Relaxed structures: SrLaAg2Ga2

A uniaxial stress strained SrLaAg2Ga2 along [11-20]. Positive strain is tensile. The atoms and the rest of the lattice relaxed, so that the only stress is the imposed one.

SrLaAg2Ga2 (P-3m1), relaxed in LDA (GPAW):
{"group": "P-3m1", "cell": {"a": 4.614, "c": 7.533}, "sites": [["Ag", "2d", "1/3", "2/3", 0.2708], ["Ga", "2d", "1/3", "2/3", 0.7201], ["La", "1b", 0, 0, 0.5], ["Sr", "1a", 0, 0, 0]]}

SrLaAg2Ga2 (P-3m1), relaxed in r2SCAN+D3(BJ)-ATM (our DFT code):
{"group": "P-3m1", "cell": {"a": 4.665, "c": 7.877}, "sites": [["Ag", "2d", "1/3", "2/3", 0.2661], ["Ga", "2d", "1/3", "2/3", 0.7244], ["La", "1b", 0, 0, 0.5], ["Sr", "1a", 0, 0, 0]]}

SrLaAg2Ga2 (P-3m1), relaxed in MS-B86bl (VASP):
{"group": "P-3m1", "cell": {"a": 4.61, "c": 8.303}, "sites": [["Ag", "2d", "1/3", "2/3", 0.2663], ["Ga", "2d", "1/3", "2/3", 0.7235], ["La", "1b", 0, 0, 0.5], ["Sr", "1a", 0, 0, 0]]}

SrLaAg2Ga2 (P-3m1), relaxed in HSE12 (our DFT code) (doubtful: it relaxed to a cell whose proportions differ from the given one's by over 8%):
{"group": "P-3m1", "cell": {"a": 4.79, "c": 7.672}, "sites": [["Ag", "2d", "1/3", "2/3", 0.2768], ["Ga", "2d", "1/3", "2/3", 0.7126], ["La", "1b", 0, 0, 0.5], ["Sr", "1a", 0, 0, 0]]}

SrLaAg2Ga2 (P-3m1), relaxed in vdW-DF-C09 (SIESTA) (doubtful: it relaxed to a cell whose proportions differ from the given one's by over 8%):
{"group": "P-3m1", "cell": {"a": 4.719, "c": 7.501}, "sites": [["Ag", "2d", "1/3", "2/3", 0.27], ["Ga", "2d", "1/3", "2/3", 0.7187], ["La", "1b", 0, 0, 0.5], ["Sr", "1a", 0, 0, 0]]}

SrLaAg2Ga2 (P-3m1), -1.2% uniaxial strain along [11-20], relaxed in r2SCAN (our DFT code) (doubtful: the k-mesh, or the interpolation on it, may be too coarse):
{"group": "C2/m", "cell": {"a": 8.022, "b": 4.586, "c": 8.255, "beta": 90.0}, "sites": [["Ag", "4i", 0.1661, 0.5, 0.2616], ["Ga", "4i", 0.1668, 0.5, 0.7269], ["La", "2c", 0, 0, 0.5], ["Sr", "2a", 0, 0, 0]]}

SrLaAg2Ga2 (P-3m1), -1.2% uniaxial strain along [11-20], relaxed in PBEsol (our DFT code) (doubtful: it relaxed to a cell whose proportions differ from the given one's by over 8%):
{"group": "C2/m", "cell": {"a": 8.128, "b": 4.629, "c": 7.654, "beta": 90.01}, "sites": [["Ag", "4i", 0.1662, 0.5, 0.7284], ["Ga", "4i", 0.167, 0.5, 0.282], ["La", "2c", 0, 0, 0.5], ["Sr", "2a", 0, 0, 0]]}

SrLaAg2Ga2 (P-3m1), -1.2% uniaxial strain along [11-20], relaxed in r2SCAN+D3(BJ)-ATM (our DFT code):
{"group": "C2/m", "cell": {"a": 8.056, "b": 4.609, "c": 8.018, "beta": 90.01}, "sites": [["Ag", "4i", 0.1662, 0.5, 0.2635], ["Ga", "4i", 0.1668, 0.5, 0.7262], ["La", "2c", 0, 0, 0.5], ["Sr", "2a", 0, 0, 0]]}

SrLaAg2Ga2 (P-3m1), -1.2% uniaxial strain along [11-20], relaxed in MS-B86bl (VASP):
{"group": "C2/m", "cell": {"a": 8.056, "b": 4.557, "c": 8.311, "beta": 90.06}, "sites": [["Ag", "4i", 0.1655, 0.5, 0.7314], ["Ga", "4i", 0.1671, 0.5, 0.2858], ["La", "2c", 0, 0, 0.5], ["Sr", "2a", 0, 0, 0]]}

SrLaAg2Ga2 (P-3m1), -1.2% uniaxial strain along [11-20], relaxed in HSE06 (our DFT code) (doubtful: it relaxed to a cell whose proportions differ from the given one's by over 8%):
{"group": "C2/m", "cell": {"a": 8.333, "b": 4.725, "c": 7.73, "beta": 90.11}, "sites": [["Ag", "4i", 0.1663, 0.5, 0.2757], ["Ga", "4i", 0.167, 0.5, 0.7131], ["La", "2c", 0, 0, 0.5], ["Sr", "2a", 0, 0, 0]]}

SrLaAg2Ga2 (P-3m1), -1.2% uniaxial strain along [11-20], relaxed in vdW-DF-C09 (SIESTA) (doubtful: it relaxed to a cell whose proportions differ from the given one's by over 8%):
{"group": "C2/m", "cell": {"a": 8.197, "b": 4.663, "c": 7.548, "beta": 90.01}, "sites": [["Ag", "4i", 0.1665, 0.5, 0.7314], ["Ga", "4i", 0.1669, 0.5, 0.2802], ["La", "2c", 0, 0, 0.5], ["Sr", "2a", 0, 0, 0]]}

SrLaAg2Ga2 (P-3m1), +1.2% uniaxial strain along [11-20], relaxed in r2SCAN (our DFT code) (doubtful: the k-mesh, or the interpolation on it, may be too coarse):
{"group": "C2/m", "cell": {"a": 8.078, "b": 4.697, "c": 7.979, "beta": 90.01}, "sites": [["Ag", "4i", 0.1671, 0.5, 0.2672], ["Ga", "4i", 0.1665, 0.5, 0.7225], ["La", "2c", 0, 0, 0.5], ["Sr", "2a", 0, 0, 0]]}

SrLaAg2Ga2 (P-3m1), +1.2% uniaxial strain along [11-20], relaxed in PBEsol (our DFT code):
{"group": "C2/m", "cell": {"a": 8.092, "b": 4.741, "c": 7.525, "beta": 90.01}, "sites": [["Ag", "4i", 0.167, 0.5, 0.275], ["Ga", "4i", 0.1662, 0.5, 0.7152], ["La", "2c", 0, 0, 0.5], ["Sr", "2a", 0, 0, 0]]}

SrLaAg2Ga2 (P-3m1), +1.2% uniaxial strain along [11-20], relaxed in r2SCAN+D3(BJ)-ATM (our DFT code):
{"group": "C2/m", "cell": {"a": 8.088, "b": 4.721, "c": 7.773, "beta": 90.0}, "sites": [["Ag", "4i", 0.1671, 0.5, 0.7316], ["Ga", "4i", 0.1664, 0.5, 0.2779], ["La", "2c", 0, 0, 0.5], ["Sr", "2a", 0, 0, 0]]}

SrLaAg2Ga2 (P-3m1), +1.2% uniaxial strain along [11-20], relaxed in HSE06 (our DFT code):
{"group": "C2/m", "cell": {"a": 8.244, "b": 4.84, "c": 7.679, "beta": 90.09}, "sites": [["Ag", "4i", 0.167, 0.5, 0.7226], ["Ga", "4i", 0.1661, 0.5, 0.2882], ["La", "2c", 0, 0, 0.5], ["Sr", "2a", 0, 0, 0]]}

SrLaAg2Ga2 (P-3m1), +1.2% uniaxial strain along [11-20], relaxed in vdW-DF-C09 (SIESTA):
{"group": "C2/m", "cell": {"a": 8.14, "b": 4.776, "c": 7.463, "beta": 90.07}, "sites": [["Ag", "4i", 0.1671, 0.5, 0.271], ["Ga", "4i", 0.1664, 0.5, 0.7183], ["La", "2c", 0, 0, 0.5], ["Sr", "2a", 0, 0, 0]]}

SrLaAg2Ga2 (P-3m1), +2.4% uniaxial strain along [11-20], relaxed in r2SCAN (our DFT code) (doubtful: the k-mesh, or the interpolation on it, may be too coarse):
{"group": "C2/m", "cell": {"a": 8.106, "b": 4.753, "c": 7.842, "beta": 90.0}, "sites": [["Ag", "4i", 0.1672, 0.5, 0.2702], ["Ga", "4i", 0.1663, 0.5, 0.7198], ["La", "2c", 0, 0, 0.5], ["Sr", "2a", 0, 0, 0]]}

SrLaAg2Ga2 (P-3m1), +2.4% uniaxial strain along [11-20], relaxed in PBEsol (our DFT code):
{"group": "C2/m", "cell": {"a": 8.067, "b": 4.798, "c": 7.486, "beta": 90.04}, "sites": [["Ag", "4i", 0.1673, 0.5, 0.2763], ["Ga", "4i", 0.1656, 0.5, 0.7141], ["La", "2c", 0, 0, 0.5], ["Sr", "2a", 0, 0, 0]]}

SrLaAg2Ga2 (P-3m1), +2.4% uniaxial strain along [11-20], relaxed in LDA (GPAW):
{"group": "C2/m", "cell": {"a": 7.963, "b": 4.725, "c": 7.411, "beta": 90.01}, "sites": [["Ag", "4i", 0.1674, 0.5, 0.274], ["Ga", "4i", 0.1657, 0.5, 0.7172], ["La", "2c", 0, 0, 0.5], ["Sr", "2a", 0, 0, 0]]}

SrLaAg2Ga2 (P-3m1), +2.4% uniaxial strain along [11-20], relaxed in r2SCAN+D3(BJ)-ATM (our DFT code):
{"group": "C2/m", "cell": {"a": 8.079, "b": 4.777, "c": 7.697, "beta": 90.01}, "sites": [["Ag", "4i", 0.1674, 0.5, 0.7297], ["Ga", "4i", 0.1659, 0.5, 0.2795], ["La", "2c", 0, 0, 0.5], ["Sr", "2a", 0, 0, 0]]}

SrLaAg2Ga2 (P-3m1), +2.4% uniaxial strain along [11-20], relaxed in HSE06 (our DFT code):
{"group": "C2/m", "cell": {"a": 8.21, "b": 4.897, "c": 7.668, "beta": 90.12}, "sites": [["Ag", "4i", 0.1672, 0.5, 0.7219], ["Ga", "4i", 0.1654, 0.5, 0.289], ["La", "2c", 0, 0, 0.5], ["Sr", "2a", 0, 0, 0]]}

SrLaAg2Ga2 (P-3m1), +2.4% uniaxial strain along [11-20], relaxed in HSE12 (our DFT code):
{"group": "C2/m", "cell": {"a": 8.234, "b": 4.907, "c": 7.641, "beta": 90.06}, "sites": [["Ag", "4i", 0.167, 0.5, 0.7212], ["Ga", "4i", 0.1654, 0.5, 0.2892], ["La", "2c", 0, 0, 0.5], ["Sr", "2a", 0, 0, 0]]}

SrLaAg2Ga2 (P-3m1), +2.4% uniaxial strain along [11-20], relaxed in vdW-DF-C09 (SIESTA):
{"group": "C2/m", "cell": {"a": 8.114, "b": 4.833, "c": 7.425, "beta": 90.06}, "sites": [["Ag", "4i", 0.1671, 0.5, 0.2722], ["Ga", "4i", 0.166, 0.5, 0.7176], ["La", "2c", 0, 0, 0.5], ["Sr", "2a", 0, 0, 0]]}

SrLaAg2Ga2 (P-3m1), +2.4% uniaxial strain along [11-20], other dimensions held, relaxed in r2SCAN (our DFT code) (doubtful: the k-mesh, or the interpolation on it, may be too coarse):
{"group": "C2/m", "cell": {"a": 8.04, "b": 4.753, "c": 8.136, "beta": 90.0}, "sites": [["Ag", "4i", 0.1681, 0.5, 0.7319], ["Ga", "4i", 0.1662, 0.5, 0.2785], ["La", "2c", 0, 0, 0.5], ["Sr", "2a", 0, 0, 0]]}

SrLaAg2Ga2 (P-3m1), +2.4% uniaxial strain along [11-20], other dimensions held, relaxed in PBEsol (our DFT code) (doubtful: it relaxed to a cell whose proportions differ from the given one's by over 8%):
{"group": "C2/m", "cell": {"a": 8.115, "b": 4.798, "c": 7.579, "beta": 90.0}, "sites": [["Ag", "4i", 0.1672, 0.5, 0.7219], ["Ga", "4i", 0.1658, 0.5, 0.288], ["La", "2c", 0, 0, 0.5], ["Sr", "2a", 0, 0, 0]]}

SrLaAg2Ga2 (P-3m1), +2.4% uniaxial strain along [11-20], other dimensions held, relaxed in r2SCAN+D3(BJ)-ATM (our DFT code):
{"group": "C2/m", "cell": {"a": 8.08, "b": 4.777, "c": 7.881, "beta": 90.0}, "sites": [["Ag", "4i", 0.1676, 0.5, 0.7298], ["Ga", "4i", 0.166, 0.5, 0.2798], ["La", "2c", 0, 0, 0.5], ["Sr", "2a", 0, 0, 0]]}

SrLaAg2Ga2 (P-3m1), +2.4% uniaxial strain along [11-20], other dimensions held, relaxed in MS-B86bl (VASP):
{"group": "C2/m", "cell": {"a": 7.988, "b": 4.723, "c": 8.301, "beta": 90.0}, "sites": [["Ag", "4i", 0.1681, 0.5, 0.7335], ["Ga", "4i", 0.1657, 0.5, 0.2688], ["La", "2c", 0, 0, 0.5], ["Sr", "2a", 0, 0, 0]]}

SrLaAg2Ga2 (P-3m1), +2.4% uniaxial strain along [11-20], other dimensions held, relaxed in HSE06 (our DFT code) (doubtful: it relaxed to a cell whose proportions differ from the given one's by over 8%):
{"group": "C2/m", "cell": {"a": 8.283, "b": 4.897, "c": 7.698, "beta": 90.0}, "sites": [["Ag", "4i", 0.1668, 0.5, 0.7203], ["Ga", "4i", 0.1659, 0.5, 0.2904], ["La", "2c", 0, 0, 0.5], ["Sr", "2a", 0, 0, 0]]}

SrLaAg2Ga2 (P-3m1), +2.4% uniaxial strain along [11-20], other dimensions held, relaxed in vdW-DF-C09 (SIESTA) (doubtful: it relaxed to a cell whose proportions differ from the given one's by over 8%):
{"group": "C2/m", "cell": {"a": 8.175, "b": 4.833, "c": 7.5, "beta": 90.0}, "sites": [["Ag", "4i", 0.1671, 0.5, 0.7262], ["Ga", "4i", 0.1661, 0.5, 0.2844], ["La", "2c", 0, 0, 0.5], ["Sr", "2a", 0, 0, 0]]}
